Relaxed point defects in Sr2InRuO6 (C2/m)

Each is one defect in a periodic cell, named by the atoms that it adds and removes. Nearby atoms may have rearranged, and its site needn't be the most stable one. Unless it was free, the lattice is the bulk crystal's, which may come from another functional.

One O vacancy (In8O47Ru8Sr16), relaxed in r2SCAN:
79
Lattice="9.8041 5.6692 -0.0256 -19.6082 0 0.0512 3.182 -5.6692 9.3732" pbc="T T T"
In 4.893 2.836 -0.012
In -19.533 0.004 0.091
O -7.873 -0.011 0.924
O -12.791 2.879 0.95
O -2.976 2.934 0.916
Sr -3.266 -0.162 1.201
Sr -13.122 -0.13 1.248
O -15.353 1.156 1.212
Sr -8.186 2.857 1.203
Sr 1.602 3.067 1.208
O -5.424 1.195 1.3
O -10.355 1.636 1.294
O -0.515 1.654 1.266
O -5.787 4.132 1.459
O 4.167 4.139 1.547
O 9.064 4.383 1.537
O -0.72 4.372 1.559
Ru -16.468 -0.009 2.318
Ru -6.546 0.006 2.377
Ru -11.455 2.828 2.384
Ru -1.654 2.843 2.354
O -2.579 1.303 3.138
O 2.249 1.516 3.082
O -12.38 1.308 3.18
O -7.48 1.523 3.181
O 2.037 -1.208 3.319
O -2.778 -1.65 3.44
O -7.681 -1.19 3.437
O -12.566 -1.649 3.457
Sr -9.833 0.148 3.532
Sr -0.072 0.156 3.519
Sr 4.883 2.631 3.47
Sr -4.942 2.734 3.487
O 4.624 0.046 3.814
O -5.252 0.079 3.819
O 9.462 2.75 3.774
O -0.346 2.775 3.8
In 1.595 -2.825 4.686
In -3.32 0.003 4.69
In 6.502 -0.007 4.694
In 1.593 2.829 4.679
O -6.28 -2.769 5.602
O -16.083 -2.727 5.615
O -11.174 -0.059 5.638
O -1.397 -0.061 5.617
Sr -11.497 -2.675 5.929
Sr -1.687 -2.686 5.903
Sr -6.594 -0.158 5.923
Sr 3.243 -0.142 5.873
O -8.736 1.194 5.993
O 1.063 1.187 5.954
O -3.841 1.641 5.979
O 5.973 1.65 5.965
O 0.866 -1.524 6.237
O -8.931 -1.532 6.26
O -4.037 -1.306 6.251
O 5.799 -1.316 6.262
Ru -4.95 -2.843 7.047
Ru 4.847 -2.835 7.035
Ru -0.054 0.004 7.038
Ru -9.842 -0.003 7.074
O -15.69 -4.376 7.868
O -5.898 -4.36 7.852
O -10.794 -4.136 7.857
O -0.959 -4.143 7.851
O 3.723 -1.651 8.12
O -1.175 -1.193 8.111
O 8.643 -1.192 8.106
Sr -3.281 0.166 8.132
Sr -8.232 -2.965 8.215
Sr 1.578 -2.998 8.182
O -6.036 -1.646 8.176
Sr 6.489 0.148 8.171
O 11.102 0.042 8.45
O -3.637 -2.927 8.481
O 6.14 -2.926 8.49
O 1.237 0.076 8.492
In -1.712 -2.839 9.378
In 3.17 -0.002 9.366

One interstitial H atom (HIn4O24Ru4Sr8, net moment 1 μB), relaxed in r2SCAN with the lattice free:
41
Lattice="4.9693 -8.5775 -0.1022 1.5585 8.5957 4.7896 -8.2449 2.9553 4.7199" pbc="T T T"
O 1.985 -5.549 0.863
Sr 1.6 -2.972 1.17
O -0.526 -1.54 1.343
O -0.714 1.461 1.401
O 4.457 -4.352 1.472
Ru -1.651 -2.805 2.316
Ru -1.687 2.836 2.411
O 2.242 -1.45 3.141
O -2.824 1.51 3.204
O 2.344 -4.361 3.347
O -2.561 -1.364 3.274
Sr 0.09 -0.118 3.312
O 2.27 1.296 3.391
Sr 4.938 -2.784 3.453
Sr -4.942 2.896 3.527
O -0.304 -2.892 3.729
O 4.605 -0.127 3.754
O -5.276 -0.155 3.862
O -0.443 2.522 3.942
In 1.62 -2.792 4.653
In -3.354 0.066 4.681
In 1.546 2.866 4.722
H -0.995 1.191 4.925
O -1.321 0.403 5.437
O -6.327 3.091 5.65
O -1.424 5.874 5.676
Sr 3.22 0.071 5.87
O -3.94 1.657 6.009
Sr -1.773 3.15 6.023
Sr -6.626 5.746 5.985
O -4.07 7.318 6.084
O 1.186 1.463 6.232
O 0.81 4.346 6.156
O -3.961 4.405 6.24
Ru -4.972 2.952 7.055
Ru -4.976 8.688 7.148
O -1.001 1.509 7.98
O -6.207 7.267 7.997
O -1.222 4.528 8.058
Sr -3.4 5.896 8.256
In -1.714 2.967 9.39

One interstitial He atom (HeIn6O36Ru6Sr12), relaxed in r2SCAN with the lattice free:
61
Lattice="3.2951 5.6535 -4.7145 -4.9106 8.5055 0.0208 9.7695 16.9812 0.0083" pbc="T T T"
In 3.286 11.355 -4.704
In -1.597 14.171 -4.689
In 8.15 19.805 -4.672
O 5.223 11.403 -3.796
O 0.379 14.17 -3.829
O 5.218 16.98 -3.789
O 10.101 19.882 -3.791
O 5.199 22.662 -3.8
O 10.124 25.501 -3.843
Sr 0.018 11.364 -3.489
Sr 0.023 16.982 -3.47
Sr 9.768 16.957 -3.53
Sr 4.846 19.826 -3.485
Sr 9.773 22.602 -3.499
O 2.72 7.138 -3.3
O 2.736 9.831 -3.299
O -2.199 12.703 -3.259
Sr 5.046 14.151 -3.324
O 7.526 15.575 -3.253
O 7.606 18.31 -3.26
O 2.62 18.463 -3.301
O 7.566 23.972 -3.333
O 7.514 26.965 -3.343
O 2.645 12.724 -3.163
O 2.653 21.215 -3.207
O 7.528 21.245 -3.233
O 2.682 15.575 -3.147
Ru 1.64 8.496 -2.377
Ru 11.42 19.816 -2.357
Ru 1.629 14.154 -2.313
Ru 6.531 16.991 -2.333
Ru 1.619 19.815 -2.325
Ru 6.508 22.64 -2.348
O 0.587 7.074 -1.542
O 0.625 9.926 -1.526
O 10.385 18.416 -1.474
O 0.649 4.186 -1.388
Sr -1.777 8.499 -1.366
O 5.468 9.947 -1.431
O 0.533 12.819 -1.39
O 0.55 15.511 -1.389
O 5.511 18.385 -1.448
O 5.433 21.321 -1.421
O 5.513 24.056 -1.429
O 5.525 12.666 -1.338
O 5.473 15.659 -1.349
Sr 3.246 5.668 -1.22
Sr 3.251 11.286 -1.201
Sr 3.266 17.029 -1.182
Sr 8.193 19.805 -1.197
Sr 3.271 22.674 -1.151
O -1.949 5.669 -0.901
O 2.891 8.48 -0.861
O -1.953 11.247 -0.894
O 7.839 16.969 -0.882
O 2.938 19.749 -0.89
O 2.915 14.13 -0.838
He -0.013 8.498 0.012
In 4.866 8.479 -0.001
In -0.016 11.295 0.015
In 4.889 19.825 -0.009
